Relaxed structures: amorphous Si77Y18Ca5 oxynitride with 43% N

A learned potential made each cell by melting and quenching, and DFT then relaxed it at 0 K.

A cell of the glass, with its volume free (Ca2N25O33Si29Y7), relaxed in r2SCAN+rVV10:
96
Lattice="10.7123 0 0 0 10.7123 0 0 0 10.7123" pbc="T T T"
O 9.54 2.917 0.072
O 2.283 3.751 0.237
O 1.349 8.17 0.228
N 4.52 2.052 0.327
Si 2.814 2.248 0.721
Si 4.608 9.085 0.701
Si 10.653 7.558 0.901
Ca 8.765 4.799 1.074
Y 1.493 10.304 1.227
N 7.467 1.47 1.318
Si 5.868 2.137 1.368
O 7.935 7.018 1.402
O 3.532 9.95 1.542
O 6.493 3.746 1.65
O 0.048 6.086 1.576
O 5.631 8.693 1.895
N 10.484 8.874 1.905
N 1.977 1.712 2.158
N 3.97 4.202 2.478
Si 8.173 0.868 2.74
O 5.161 1.564 2.737
O 7.999 9.909 2.737
N 9.958 0.698 2.877
Si 5.617 4.272 2.902
Si 9.637 9.673 3.034
Si 0.599 1.783 3.201
O 2.988 6.953 3.257
Y 7.158 7.68 3.292
N 0.141 3.374 3.492
Y 0.936 5.578 3.461
Si 3.82 5.573 3.481
N 5.532 5.902 3.566
Y 4.797 10.087 3.593
Y 3.484 2.515 3.998
O 2.812 9.466 4.032
O 7.475 1.327 4.11
N 6.039 3.644 4.502
O 9.415 8.929 4.478
O 1.288 1.169 4.64
O 2.873 4.848 4.642
N 0.925 7.425 4.648
Si 2.492 7.992 4.564
N 7.876 6.003 4.74
O 5.78 8.409 4.958
Si 10.332 3.541 5.067
Si 6.363 5.32 5.056
Si 6.44 2.071 5.16
N 5.102 1.024 5.291
O 10.315 5.155 5.318
O 8.922 2.898 5.408
Si 10.457 8.177 5.52
N 3.396 7.696 6.049
Si 8.926 5.814 6.06
Si 1.493 1.676 6.214
Si 5.163 7.543 6.233
N 3.032 2.296 6.331
O 0.587 3.018 6.263
O 0.509 9.331 6.348
N 5.555 5.883 6.454
O 9.535 7.276 6.513
Si 4.143 1.079 6.69
O 3.302 10.372 6.712
N 6.902 2.404 6.816
Ca 3.117 4.707 6.829
Si 8.484 3.105 6.994
N 8.366 4.774 7.262
Si 3.447 8.883 7.316
O 1.024 0.724 7.533
N 5.104 8.503 7.747
Si 0.781 9.789 7.851
O 9.398 2.235 7.975
N 4.83 1.268 8.249
Si 6.558 1.491 8.244
N 7.223 10.601 8.226
O 1.673 3.97 8.492
Y 6.385 4.688 8.544
N 2.16 8.833 8.499
O 10.101 9.601 8.655
Si 6.113 9.395 8.864
O 4.178 4.585 8.995
Si 8.567 9.994 9.143
Y 0.4 2.397 9.191
N 7.054 2.489 9.532
Si 2.68 4.602 9.593
O 2.206 6.171 9.582
N 7.524 8.659 9.655
Si 4.149 0.872 9.807
Si 2.45 7.73 9.839
O 7.449 5.852 9.959
N 5.061 10.093 10.084
O 9.051 0.465 10.18
N 2.392 1.049 10.182
O 9.678 7.338 10.324
Si 8.276 1.894 10.54
Si 8.035 7.262 10.492
O 3.885 7.833 10.61

A cell of the glass, with its volume free (Ca2N27O36Si32Y7), relaxed in r2SCAN+rVV10:
104
Lattice="11.1951 0 0 0 11.1951 0 0 0 11.1951" pbc="T T T"
N 7.187 8.749 0.04
Si 6.685 7.149 0.126
Si 1.677 10.189 0.119
Si 4.923 3.055 0.242
Si 8.72 9.474 0.295
Si 0.101 7.8 0.45
O 7.843 6.133 0.664
Si 4.058 6.158 0.674
O 9.774 8.342 0.722
O 0.458 11.109 0.973
O 10.842 2.996 1.175
N 5.37 7.058 1.261
O 8.919 10.769 1.291
N 2.741 9.774 1.366
Y 0.637 4.969 1.695
O 5.253 2.681 1.828
O 2.885 5.952 1.777
Y 3.618 0.72 1.873
O 0.821 7.832 1.92
Si 8.188 5.647 2.18
O 7.338 4.209 2.36
O 9.747 5.313 2.394
N 7.84 1.613 2.507
Si 1.94 8.863 2.565
Si 0.628 0.162 2.665
O 1.806 1.235 2.831
Si 6.61 2.715 2.773
Si 8.628 0.164 2.869
Y 9.539 3.066 3.018
Si 5.681 7.129 2.97
N 7.457 6.852 3.228
O 5.035 0.032 3.286
N 10.285 0.616 3.259
O 7.602 9.988 3.263
Si 3.128 6.245 3.406
O 1.043 9.943 3.396
O 2.82 7.888 3.558
N 4.758 5.937 3.702
O 1.819 5.419 3.884
N 5.803 8.532 4.005
Si 7.587 8.361 4.083
Si 5.932 10.243 4.101
O 6.086 2.798 4.289
O 8.381 4.333 4.705
O 8.634 0.321 4.977
Y 6.315 4.886 5.042
Si 10.254 0.949 5.059
N 10.311 2.624 5.089
N 8.292 8.688 5.562
Si 9.619 4.036 5.744
N 6.258 10.629 5.711
Y 1.247 6.285 5.828
N 10.459 5.477 5.939
O 0.315 8.229 5.873
Si 7.939 10.365 5.999
N 11.15 11.153 6.006
Ca 5.578 1.692 6.236
O 3.501 6.328 6.202
O 4.821 3.871 6.274
Ca 5.405 8.345 6.64
Si 0.28 9.679 6.605
O 2.242 4.167 6.942
Si 3.75 4.896 6.902
Y 9.458 7.105 6.995
O 6.481 6.315 7.085
O 8.821 3.708 7.188
O 8.512 10.82 7.438
N 1.546 9.895 7.842
O 11.139 3.169 8.093
N 10.386 9.031 8.058
Si 1.525 3.38 8.228
O 6.981 1.78 8.342
O 6.475 9.026 8.425
N 2.065 1.801 8.482
Si 9.794 3.984 8.467
N 4.369 5.2 8.471
Si 6.013 5.734 8.542
O 1.057 7.104 8.55
Si 9.626 10.494 8.603
Si 1.206 0.246 8.667
O 4.533 1.163 8.661
O 7.025 4.519 8.839
N 10.114 5.554 8.852
Si 0.747 8.707 8.853
N 10.786 0.419 9.154
Si 7.385 3.072 9.343
Si 5.916 1.195 9.506
N 1.761 4.605 9.466
Si 0.434 5.841 9.53
Si 3.193 1.283 9.68
O 8.995 3.041 9.677
Si 3.349 5.21 9.812
Si 6.974 9.676 9.765
O 6.171 6.679 9.856
N 8.631 10.264 9.964
N 2.266 11.125 10.062
O 6.072 10.975 10.215
N 6.304 2.532 10.538
O 3.287 6.709 10.524
N 0.809 8.922 10.55
Y 10.09 1.321 11.141
N 3.719 1.946 11.101
N 0.29 6.234 11.149
N 4.337 4.618 11.161

A cell of the glass, with its volume free (Ca2N25O33Si29Y7), relaxed in r2SCAN+rVV10:
96
Lattice="10.7466 0 0 0 10.7466 0 0 0 10.7466" pbc="T T T"
O 6.166 8.936 0.048
Si 7.097 5.796 0.144
O 0.71 5.21 0.204
O 8.368 6.85 0.405
Y 6.235 2.123 0.501
N 3.436 8.516 0.561
O 10.147 8.698 0.646
Si 3.019 3.153 0.722
Si 5.067 7.915 0.756
Si 0.185 3.875 0.948
Si 9.864 10.293 1.054
N 7.007 4.811 1.519
N 4.3 2.643 1.725
N 1.599 3.254 1.664
O 0.665 10.53 1.818
Ca 3.972 0.193 1.876
O 9.677 4.171 1.965
Y 1.659 8.478 1.963
O 7.72 2.331 2.173
N 6.394 0.011 2.42
N 5.411 7.932 2.366
N 9.14 0.096 2.485
Si 8.123 3.925 2.451
Si 7.709 0.881 3.105
Si 6.154 9.242 3.157
Si 10.647 0.421 3.29
Si 4.289 3.281 3.329
Si 1.383 3.036 3.362
Y 6.178 6.09 3.414
O 0.791 7.249 3.415
O 2.813 9.548 3.537
O 4.414 4.883 3.667
N 0.22 1.948 3.78
O 1.034 4.535 3.846
O 2.869 2.808 3.973
O 7.302 8.287 4.007
O 5.478 2.532 4.12
N 7.673 4.224 4.156
Si 0.586 5.938 4.383
O 10.729 10.261 4.634
N 7.85 1.41 4.718
O 9.738 5.912 4.665
N 5.31 9.512 4.687
Si 3.684 9.888 4.923
Si 6.812 2.734 5.04
O 3.471 0.749 5.202
Si 8.727 4.89 5.39
Si 6.367 8.377 5.414
Y 0.975 8.518 5.489
O 1.538 6.342 5.626
O 5.593 6.906 5.574
Ca 3.643 5.698 5.863
Y 9.915 1.432 6.031
O 9.407 3.607 6.115
N 2.989 9.114 6.255
Si 2.938 1.6 6.474
N 6.354 3.188 6.642
O 7.952 5.61 6.635
O 10.083 8.022 6.647
N 1.29 2.022 6.702
N 7.257 8.563 6.767
N 3.447 3.253 6.875
Si 8.827 8.719 7.257
Si 1.748 3.456 7.429
O 9.113 10.379 7.522
Si 4.999 3.58 7.604
Si 3.284 9.727 7.774
N 3.5 0.677 7.857
Y 6.495 6.78 7.918
Y 8.172 3.775 7.997
N 4.793 5.197 8.151
O 9.553 2.042 8.259
N 1.072 4.618 8.296
N 4.536 8.89 8.705
O 2.071 9.24 8.844
O 5.052 2.641 9.014
N 8.613 8.506 9.034
O 6.912 10.671 9.017
Si 8.473 10.216 9.063
Si 3.929 1.432 9.328
O 7.472 5.319 9.378
Si 1.134 5.807 9.457
N 2.71 6.609 9.459
O 10.691 6.957 9.463
Si 4.138 5.602 9.688
Si 3.106 8.256 9.661
Si 5.586 9.932 9.667
Si 9.377 1.933 9.851
O 7.94 2.668 10.049
O 2.721 2.113 10.202
Si 9.453 7.661 10.239
N 9.328 0.266 10.333
N 4.759 0.455 10.411
N 5.428 6.462 10.579
O 10.494 2.716 10.667
O 3.54 4.471 10.678

A cell of the glass, with its volume free (Ca2N25O33Si29Y7), relaxed in r2SCAN+rVV10:
96
Lattice="10.7164 0 0 0 10.7164 0 0 0 10.7164" pbc="T T T"
O 4 2.953 0.093
O 5.795 4.905 0.052
O 10.362 0.41 0.333
O 2.12 1.015 0.325
N 3.293 8.525 0.252
Si 4.798 9.231 0.437
Si 3.708 1.335 0.461
O 6.348 2.423 0.941
O 1.57 6.319 0.913
Si 8.935 10.464 0.883
Si 5.239 3.718 0.992
O 9.373 3.614 1.108
N 9.408 8.792 1.16
Si 0.982 0.438 1.329
O 1.217 9.616 1.903
O 3.976 1.406 2.013
N 8.45 0.77 2.137
N 5.08 9.563 2.149
O 1.111 4.367 2.335
Si 7.138 1.892 2.421
O 4.774 4.244 2.474
Si 1.49 5.956 2.473
Si 10.552 8.773 2.532
N 0.491 1.432 2.617
Si 9.055 3.96 2.677
O 9.117 5.575 2.852
Si 4.83 0.37 2.951
N 0.393 7.245 3.033
Y 3.073 8.556 2.988
N 7.551 3.373 3.074
Si 0.884 3.011 3.218
N 2.934 6.288 3.204
O 5.548 6.688 3.347
Si 9.715 0.717 3.396
Si 4.399 5.574 3.453
Y 6.893 8.278 3.544
N 6.101 1.231 3.565
N 10 9.818 3.712
N 10.12 3.365 3.943
O 3.576 0.075 3.953
O 2.281 2.9 4.01
Si 9.782 6.539 4
N 8.666 7.571 4.567
O 9.049 1.212 4.827
Y 6.277 3.224 4.879
O 4.494 4.983 5.053
O 0.084 5.775 5.122
N 2.865 8.905 5.341
Si 9.462 2.766 5.414
Si 2.613 2.569 5.545
O 6.725 9.187 5.534
Si 3.226 10.524 5.539
O 4.273 2.38 5.63
Y 9.124 9.342 5.851
N 2.091 1.015 6.035
N 8.265 3.714 6.075
Si 0.85 6.685 6.199
Si 3.419 5.104 6.378
N 2.518 6.549 6.411
N 4.665 0 6.496
O 10.572 2.361 6.512
N 2.318 3.855 6.55
Si 3.195 8.119 6.772
Si 5.795 9.489 6.838
Si 4.87 1.625 6.991
N 10.703 7.835 6.952
Si 0.758 1.141 7.158
N 6.365 2.359 7.216
O 4.864 8.049 7.179
N 10.631 10.432 7.359
Si 7.555 3.568 7.598
O 4.249 5.078 7.799
Si 0.672 9.058 7.953
N 2.433 8.882 8.096
N 6.776 10.002 8.121
O 7.127 5.05 8.258
O 1.24 1.845 8.548
O 4.199 1.855 8.45
Y 2.683 3.446 8.745
O 8.229 2.892 9.003
Y 5.527 6.321 8.984
Y 6.453 1.379 9.316
O 2.047 6.56 9.299
O 8.557 8.222 9.359
Si 7.226 9.178 9.503
Si 2.253 8.222 9.701
N 0.552 8.72 9.69
O 0.92 4.269 9.87
Ca 10.291 2.464 9.955
Si 0.951 5.81 10.253
O 10.084 6.389 10.315
Si 9.867 8.048 10.326
N 6.022 8.355 10.324
Ca 8.164 4.85 10.435
O 7.82 10.526 10.408
O 4.718 0.21 10.523

A cell of the glass, with its volume free (Ca2N27O36Si32Y7), relaxed in r2SCAN+rVV10:
104
Lattice="10.9924 0 0 0 10.9924 0 0 0 10.9924" pbc="T T T"
O 3.28 4.147 0.023
Si 3.233 7.496 0.028
Y 5.094 3.078 0.527
Si 3.737 10.297 0.645
Y 8.378 0.727 0.765
Si 0.923 0.765 0.754
N 8.647 6.188 0.831
O 6.986 9.682 0.921
O 2.297 10.921 0.969
Si 7.016 5.941 1.084
N 10.514 10.979 1.198
O 7.118 2.235 1.698
Ca 1.732 4.33 1.693
O 3.099 7.31 1.67
O 1.118 2.045 1.813
O 0.021 5.924 1.999
N 4.479 9.51 1.992
N 6.229 7.178 2.081
Si 6.157 8.971 2.129
Si 9.512 6.472 2.176
O 4.009 2.709 2.338
N 6.706 4.778 2.358
Si 10.173 10.712 2.805
Si 7.255 3.277 2.903
Si 3.568 8.34 2.872
O 8.522 10.517 2.875
Si 0.746 2.011 3.399
Si 5.871 6.013 3.397
N 4.356 5.116 3.492
N 10.223 1.259 3.638
N 10.778 9.372 3.572
Si 4.459 3.425 3.685
N 9.109 6.915 3.671
O 2.365 8.915 3.728
N 6.377 9.44 3.851
N 1.033 3.571 3.986
N 8.506 3.468 4.14
N 6.049 2.906 4.183
N 4.525 7.516 4.183
Si 7.783 10.27 4.33
O 1.884 1.293 4.356
Y 10.883 5.478 4.472
Si 9.821 8.225 4.47
O 2.03 6.1 4.61
Si 3.615 6.053 4.701
Si 1.048 9.01 4.666
Si 9.172 1.944 4.807
N 7.744 0.858 5.075
O 3.643 3.13 5.073
N 6.556 5.616 5.063
Si 5.452 8.694 5.135
Si 2.033 2.739 5.174
Si 7.155 4.044 5.211
N 8.684 9.195 5.291
N 0.195 7.66 5.351
Si 6.413 1.796 5.65
O 4.471 9.77 5.833
O 1.29 10.084 5.839
O 10.018 2.346 6.116
O 5.05 1.198 6.309
O 3.853 5.689 6.251
N 6.395 8.063 6.429
N 6.947 3.116 6.605
N 10.719 4.934 6.721
Si 6.675 6.352 6.68
Si 8.127 8.399 6.694
N 1.728 2.973 6.775
N 8.406 6.677 6.805
Si 0.084 3.266 7.036
Y 1.731 6.432 6.956
Si 4.458 10.794 7.09
Y 4.17 3.759 7.339
Si 1.783 9.772 7.358
O 2.458 8.317 7.459
Si 9.671 5.923 7.623
O 2.914 10.951 7.603
N 5.988 5.486 8.003
N 8.736 9.15 8.072
O 10.725 7.145 8.207
O 0.477 9.775 8.353
N 5.457 10.584 8.419
O 10.493 2.861 8.504
O 2.624 4.91 8.495
Si 10.248 8.755 8.741
Ca 7.933 3.299 8.88
O 9.157 5.224 8.99
O 5.153 2.434 9.254
Si 5.523 0.847 9.515
Si 5.823 6.16 9.536
Y 7.127 9.391 9.585
O 7.096 0.841 9.994
Si 2.952 5.336 9.982
O 6.714 7.401 9.987
Si 10.789 2.786 10.108
N 4.229 6.48 10.096
O 0.839 1.528 10.322
O 10.089 8.431 10.302
Y 10.487 6.219 10.482
O 1.885 6.533 10.58
O 3.404 9.047 10.602
O 9.308 2.445 10.691
O 0.42 4.157 10.701
O 6.329 5.041 10.775
O 4.652 0.506 10.946

A cell of the glass, with its volume free (Ca2N25O33Si29Y7), relaxed in r2SCAN+rVV10:
96
Lattice="10.6673 0 0 0 10.6673 0 0 0 10.6673" pbc="T T T"
Si 9.866 3.387 0.068
Si 2.881 10.314 0.207
N 10.58 0.138 0.401
Y 2.422 4.379 0.385
Si 0.399 9.146 0.595
O 7.76 10.554 0.607
Y 6.652 3.273 0.684
N 0.557 2.913 0.998
Si 8.246 5.778 0.966
O 3.636 7.231 0.985
N 8.899 4.252 1.116
O 2.231 0.798 1.237
N 4.165 9.841 1.208
N 6.517 5.495 1.324
Si 0.647 1.291 1.417
O 1.288 5.703 1.582
O 4.185 3.733 1.662
O 6.051 8.098 1.71
Si 4.448 8.375 1.967
N 0.915 8.899 2.209
Si 6.697 6.749 2.433
N 8.419 6.778 2.467
Y 10.579 4.464 2.84
O 5.901 2.217 2.91
N 10.64 0.933 2.988
Si 4.583 3.218 3.113
Y 1.933 6.963 3.119
Ca 3.325 0.047 3.377
Si 0.286 9.867 3.425
N 3.975 8.086 3.59
O 10.656 6.503 3.847
O 5.42 10.361 3.762
N 7.931 0.682 3.927
Si 9.338 1.733 3.939
O 3.445 2.376 3.945
Si 9.285 7.352 3.89
Si 6.28 0.976 4.007
O 6.184 6.681 3.988
N 9.537 9.069 4.036
N 9.093 3.339 4.137
O 1.779 4.353 4.083
O 5.121 4.331 4.179
N 1.443 10.069 4.743
Si 5.025 7.524 4.815
Si 8.639 10.17 4.94
Si 2.355 3.164 5.017
Y 7.868 4.895 5.192
O 8.514 6.866 5.213
O 9.786 0.792 5.36
O 5.891 1.534 5.513
Si 4.744 4.748 5.715
O 4.197 6.328 5.665
Si 0.742 0.676 5.835
N 1.508 2.075 5.854
O 3.323 4.042 6.134
O 1.628 7.547 6.064
O 5.85 8.247 6.058
Si 1.683 9.127 6.207
N 8.196 9.65 6.478
N 6.081 4.605 6.649
O 3.135 9.553 6.868
O 0.397 4.863 6.977
N 0.478 10.078 7.04
Si 5.891 1.283 7.111
Y 2.197 5.856 7.21
Si 6.753 9.045 7.183
O 8.476 4.522 7.531
Si 9.608 9.625 7.599
O 4.6 2.043 7.709
N 7.239 2.155 7.725
O 9.943 2.435 7.667
N 5.676 10.309 7.732
Si 6.934 3.879 7.885
Si 10.05 4.058 7.87
O 9.739 8.078 8.126
Si 4.034 9.717 8.214
Si 8.71 1.696 8.431
O 7.25 8.346 8.661
N 8.963 0.041 8.759
N 4.319 8.327 9.175
Si 4.12 1.889 9.265
N 3.499 0.263 9.372
O 6.406 4.237 9.36
O 10.44 4.256 9.45
O 2.56 6.245 9.441
Si 8.809 7.762 9.431
O 3.135 3.09 9.538
Ca 5.964 6.448 9.776
N 8.805 2.137 10.14
N 8.249 6.4 10.086
Si 3.025 7.679 10.111
O 5.433 1.707 10.274
N 1.876 8.948 10.377
Y 5.893 10.147 10.419
Si 9.036 0.406 10.469
O 9.729 8.462 10.616
